Relaxed structures: I-42d AgGaSe2(110) on P63/mmc CuAlO2(10-10)

2 cells of AgGaSe2(110) on 3 of CuAlO2(10-10), with [1-10] along [1-210]; the film is strained by +3.1% and +0.5% in the plane and −1.8% along its normal. The learned potential PET-MAD placed the film on the substrate, for up to three pairs of terminations. DFT then relaxed up to 6 Å on each side of the interface, with the rest of the substrate held and the rest of the film rigid, and the same atoms of each slab alone.

The interface (22 Ag, 48 Al, 48 Cu, 22 Ga, 96 O and 44 Se atoms), relaxed in r2SCAN+rVV10:
280
Lattice="8.5005 0 0 0 11.297 0 0 0 56" pbc="T T F"
O 0 0.961 6.986
O 2.833 0.961 6.986
O 5.667 0.961 6.986
Cu 0 2.819 6.957
Cu 2.834 2.819 6.957
Cu 5.667 2.819 6.957
O 2.831 4.678 6.988
O 5.665 4.678 6.988
O 8.498 4.678 6.988
Al 1.416 0.203 7.805
Al 4.25 0.203 7.805
Al 7.083 0.203 7.805
Al 1.415 5.437 7.804
Al 4.249 5.437 7.804
Al 7.082 5.437 7.804
O 2.831 6.596 8.514
O 5.665 6.596 8.514
O 8.498 6.596 8.514
O -0.001 10.343 8.517
O 2.833 10.343 8.517
O 5.666 10.343 8.517
Cu 2.831 8.469 8.614
Cu 5.665 8.469 8.614
Cu 8.498 8.469 8.614
O 1.417 0.965 9.492
O 4.25 0.965 9.492
O 7.084 0.965 9.492
Cu 1.416 2.822 9.49
Cu 4.249 2.822 9.49
Cu 7.083 2.822 9.49
O 1.416 4.679 9.493
O 4.249 4.679 9.493
O 7.083 4.679 9.493
Al 2.833 5.67 10.25
Al 5.666 5.67 10.25
Al 8.499 5.67 10.25
Al 0 11.273 10.251
Al 2.833 11.273 10.251
Al 5.667 11.273 10.251
O 1.416 6.624 11.064
O 4.25 6.624 11.064
O 7.083 6.624 11.064
Cu 1.418 8.472 11.055
Cu 4.251 8.472 11.055
Cu 7.085 8.472 11.055
O 1.417 10.319 11.065
O 4.251 10.319 11.065
O 7.084 10.319 11.065
O 0 0.956 11.896
O 2.834 0.956 11.896
O 5.667 0.956 11.896
Cu 0.001 2.824 11.893
Cu 2.834 2.824 11.893
Cu 5.668 2.824 11.893
O -0.001 4.691 11.896
O 2.833 4.691 11.896
O 5.666 4.691 11.896
Al 1.417 0 12.713
Al 4.25 0 12.713
Al 7.084 0 12.713
Al 1.417 5.649 12.713
Al 4.25 5.649 12.713
Al 7.084 5.649 12.713
O 0 6.611 13.531
O 2.833 6.611 13.531
O 5.667 6.611 13.531
Cu 0 8.473 13.531
Cu 2.833 8.473 13.531
Cu 5.667 8.473 13.531
O 0 10.334 13.531
O 2.833 10.334 13.531
O 5.667 10.334 13.531
O 1.417 0.963 14.349
O 4.25 0.963 14.349
O 7.084 0.963 14.349
Cu 1.417 2.824 14.349
Cu 4.25 2.824 14.349
Cu 7.084 2.824 14.349
O 1.417 4.686 14.349
O 4.25 4.686 14.349
O 7.084 4.686 14.349
Al 0 0 15.167
Al 2.833 0 15.167
Al 5.667 0 15.167
Al 0 5.649 15.167
Al 2.833 5.649 15.167
Al 5.667 5.649 15.167
O 1.417 6.611 15.985
O 4.25 6.611 15.985
O 7.084 6.611 15.985
Cu 1.417 8.473 15.985
Cu 4.25 8.473 15.985
Cu 7.084 8.473 15.985
O 1.417 10.334 15.985
O 4.25 10.334 15.985
O 7.084 10.334 15.985
O 0 0.963 16.803
O 2.833 0.963 16.803
O 5.667 0.963 16.803
Cu 0 2.824 16.803
Cu 2.833 2.824 16.803
Cu 5.667 2.824 16.803
O 0 4.686 16.803
O 2.833 4.686 16.803
O 5.667 4.686 16.803
Al 1.417 0 17.621
Al 4.25 0 17.621
Al 7.084 0 17.621
Al 1.417 5.649 17.621
Al 4.25 5.649 17.621
Al 7.084 5.649 17.621
O 0 6.611 18.439
O 2.833 6.611 18.439
O 5.667 6.611 18.439
Cu 0 8.473 18.439
Cu 2.833 8.473 18.439
Cu 5.667 8.473 18.439
O 0 10.334 18.439
O 2.833 10.334 18.439
O 5.667 10.334 18.439
O 1.417 0.963 19.257
O 4.25 0.963 19.257
O 7.084 0.963 19.257
Cu 1.417 2.824 19.257
Cu 4.25 2.824 19.257
Cu 7.084 2.824 19.257
O 1.417 4.686 19.257
O 4.25 4.686 19.257
O 7.084 4.686 19.257
Al 0 0 20.075
Al 2.833 0 20.075
Al 5.667 0 20.075
Al 0 5.649 20.075
Al 2.833 5.649 20.075
Al 5.667 5.649 20.075
O 1.417 6.609 20.894
O 4.248 6.611 20.889
O 7.088 6.612 20.893
Cu 1.418 8.472 20.901
Cu 4.251 8.474 20.895
Cu 7.085 8.475 20.897
O 1.417 10.336 20.903
O 4.247 10.339 20.9
O 7.089 10.339 20.902
O 0.002 0.964 21.726
O 2.834 0.965 21.724
O 5.669 0.974 21.719
Cu 2.839 2.823 21.718
Cu 5.674 2.827 21.724
Cu 8.493 2.824 21.725
O 2.84 4.679 21.709
O 5.67 4.679 21.713
O 8.497 4.681 21.71
Al 1.418 0.008 22.539
Al 4.248 0.021 22.532
Al 7.091 0.022 22.538
Al 1.417 5.629 22.526
Al 4.251 5.633 22.522
Al 7.091 5.636 22.53
O 0.023 6.62 23.342
O 2.826 6.617 23.329
O 5.665 6.626 23.28
Cu 2.869 8.472 23.319
Cu 5.663 8.481 23.344
Cu 8.476 8.473 23.319
O 5.667 10.34 23.298
O 0.021 10.33 23.375
O 2.82 10.329 23.365
Cu 1.42 2.816 24.102
Cu 4.27 2.834 24.132
O 1.42 4.657 24.148
O 1.42 0.963 24.197
O 4.256 0.982 24.231
O 7.081 0.977 24.23
Cu 7.075 2.84 24.16
O 4.265 4.682 24.218
O 7.075 4.699 24.21
Al 5.677 5.854 24.946
Al 5.667 11.14 24.948
Al 2.861 5.736 24.957
Al 8.492 5.743 24.994
Al 2.859 11.221 24.995
Al 8.492 11.233 25.01
O 4.255 6.555 25.779
O 7.092 6.583 25.77
Cu 7.021 8.473 25.779
O 4.257 10.399 25.785
O 7.084 10.4 25.785
Cu 4.264 8.462 25.9
O 1.444 6.189 25.982
O 1.439 10.829 26.122
Se 7.899 3.073 27.062
Cu 1.961 7.537 27.172
Se 3.977 3.018 27.729
Ag 1.622 4.292 27.813
Ga 1.588 10.213 27.897
Ag 5.774 9.723 28.045
Se 8.197 8.698 28.06
Ga 6.126 3.978 28.276
Se 3.378 8.784 28.434
Ag 7.77 2.136 29.544
Se 6.021 6.013 29.5
Se 1.486 0.608 29.647
Ga 3.618 1.731 29.785
Se 5.662 0.379 29.914
Se 1.417 5.772 30.007
Ga 8.065 7.324 29.984
Ag 3.737 6.894 30.376
Se 3.541 3.122 31.79
Ag 5.671 4.714 31.771
Ag 1.539 10.311 31.755
Se 7.799 8.826 31.866
Ga 5.792 10.223 31.881
Se 7.942 3.157 32.044
Ga 1.501 4.422 31.989
Se 3.767 8.86 32.104
Se 5.872 0.309 33.872
Se 1.621 5.957 33.872
Ag 3.608 1.679 33.994
Ga 7.864 1.704 33.995
Ag 7.859 7.328 33.994
Ga 3.613 7.353 33.995
Se 1.349 0.301 34.12
Se 5.599 5.95 34.12
Se 7.728 3.13 35.95
Se 3.477 8.778 35.95
Ag 1.487 4.51 36.069
Ga 5.737 4.524 36.075
Ga 1.487 10.172 36.075
Ag 5.737 10.159 36.069
Se 3.745 3.128 36.193
Se 7.995 8.777 36.193
Se 1.621 0.309 38.026
Se 5.872 5.957 38.026
Ga 3.613 1.704 38.149
Ag 7.859 1.679 38.148
Ag 3.608 7.328 38.148
Ga 7.864 7.353 38.149
Se 5.599 0.301 38.274
Se 1.349 5.95 38.274
Se 3.477 3.13 40.104
Se 7.728 8.778 40.104
Ga 1.487 4.524 40.229
Ag 5.737 4.51 40.223
Ag 1.487 10.159 40.223
Ga 5.737 10.172 40.229
Se 7.995 3.128 40.346
Se 3.745 8.777 40.346
Se 5.872 0.309 42.18
Se 1.621 5.957 42.18
Ag 3.608 1.679 42.301
Ga 7.864 1.704 42.302
Ag 7.859 7.328 42.301
Ga 3.613 7.353 42.302
Se 1.349 0.301 42.428
Se 5.599 5.95 42.428
Se 7.723 3.14 44.272
Se 3.473 8.788 44.272
Ag 1.508 4.492 44.382
Ga 5.722 4.54 44.388
Ag 5.758 10.141 44.382
Ga 1.472 10.188 44.388
Se 3.765 3.101 44.499
Se 8.015 8.749 44.499
Se 1.583 0.365 46.302
Se 5.833 6.014 46.302
Ga 3.658 1.635 46.452
Ga 7.909 7.284 46.452
Se 5.731 0.349 46.58
Se 1.481 5.998 46.58
Ag 7.932 2.026 46.671
Ag 3.681 7.675 46.671
Ga 1.369 4.05 47.959
Ag 5.944 4.02 47.984
Ag 1.694 9.669 47.984
Ga 5.619 9.698 47.959
Se 3.477 2.998 48.422
Se 7.727 8.646 48.422
Se 8.094 3.096 49.061
Se 3.844 8.745 49.061

The strained slab of I-42d AgGaSe2(110) alone (22 Ag, 22 Ga and 44 Se atoms), relaxed in r2SCAN+rVV10:
88
Lattice="8.5005 0 0 0 11.297 0 0 0 35.84" pbc="T T F"
Se 7.635 3.114 7.021
Se 3.385 8.763 7.022
Se 3.74 3.018 7.642
Se 7.99 8.666 7.642
Ag 1.284 4.004 8.093
Ga 5.855 4.061 8.12
Ga 1.605 9.709 8.121
Ag 5.535 9.652 8.094
Ag 7.779 2.018 9.376
Ag 3.529 7.665 9.376
Se 1.492 0.36 9.495
Se 5.743 6.009 9.495
Ga 3.567 1.648 9.608
Ga 7.818 7.296 9.609
Se 5.63 0.36 9.766
Se 1.381 6.008 9.767
Se 3.462 3.105 11.568
Se 7.712 8.753 11.568
Ga 1.505 4.538 11.689
Ag 5.724 4.481 11.68
Ag 1.474 10.129 11.68
Ga 5.755 10.187 11.688
Se 8.012 3.131 11.79
Se 3.762 8.779 11.79
Se 5.876 0.306 13.641
Se 1.625 5.955 13.641
Ag 3.613 1.677 13.763
Ga 7.868 1.702 13.764
Ag 7.863 7.325 13.763
Ga 3.618 7.35 13.764
Se 1.353 0.299 13.889
Se 5.604 5.947 13.889
Se 7.732 3.127 15.719
Se 3.481 8.776 15.719
Ag 1.491 4.508 15.838
Ga 5.741 4.521 15.844
Ga 1.491 10.17 15.844
Ag 5.742 10.156 15.838
Se 3.749 3.126 15.961
Se 7.999 8.774 15.961
Se 1.625 0.306 17.795
Se 5.876 5.955 17.795
Ga 3.618 1.702 17.917
Ag 7.863 1.677 17.916
Ag 3.613 7.325 17.916
Ga 7.868 7.35 17.917
Se 5.604 0.299 18.043
Se 1.353 5.947 18.043
Se 3.481 3.127 19.873
Se 7.732 8.776 19.873
Ga 1.491 4.521 19.998
Ag 5.742 4.508 19.992
Ag 1.491 10.156 19.992
Ga 5.741 10.17 19.998
Se 7.999 3.126 20.115
Se 3.749 8.774 20.115
Se 5.876 0.306 21.948
Se 1.625 5.955 21.948
Ag 3.613 1.677 22.07
Ga 7.868 1.702 22.071
Ag 7.863 7.325 22.07
Ga 3.618 7.35 22.071
Se 1.353 0.299 22.197
Se 5.604 5.947 22.197
Se 7.727 3.137 24.041
Se 3.477 8.786 24.041
Ag 1.512 4.49 24.15
Ga 5.726 4.537 24.157
Ag 5.763 10.138 24.15
Ga 1.476 10.185 24.157
Se 3.769 3.098 24.267
Se 8.019 8.747 24.267
Se 1.587 0.363 26.071
Se 5.838 6.011 26.071
Ga 3.663 1.633 26.221
Ga 7.913 7.281 26.221
Se 5.735 0.347 26.349
Se 1.485 5.995 26.349
Ag 7.936 2.023 26.44
Ag 3.686 7.672 26.44
Ga 1.373 4.047 27.727
Ga 5.623 9.696 27.727
Ag 5.949 4.018 27.753
Ag 1.698 9.666 27.753
Se 3.481 2.995 28.19
Se 7.731 8.644 28.19
Se 8.098 3.094 28.83
Se 3.848 8.742 28.83
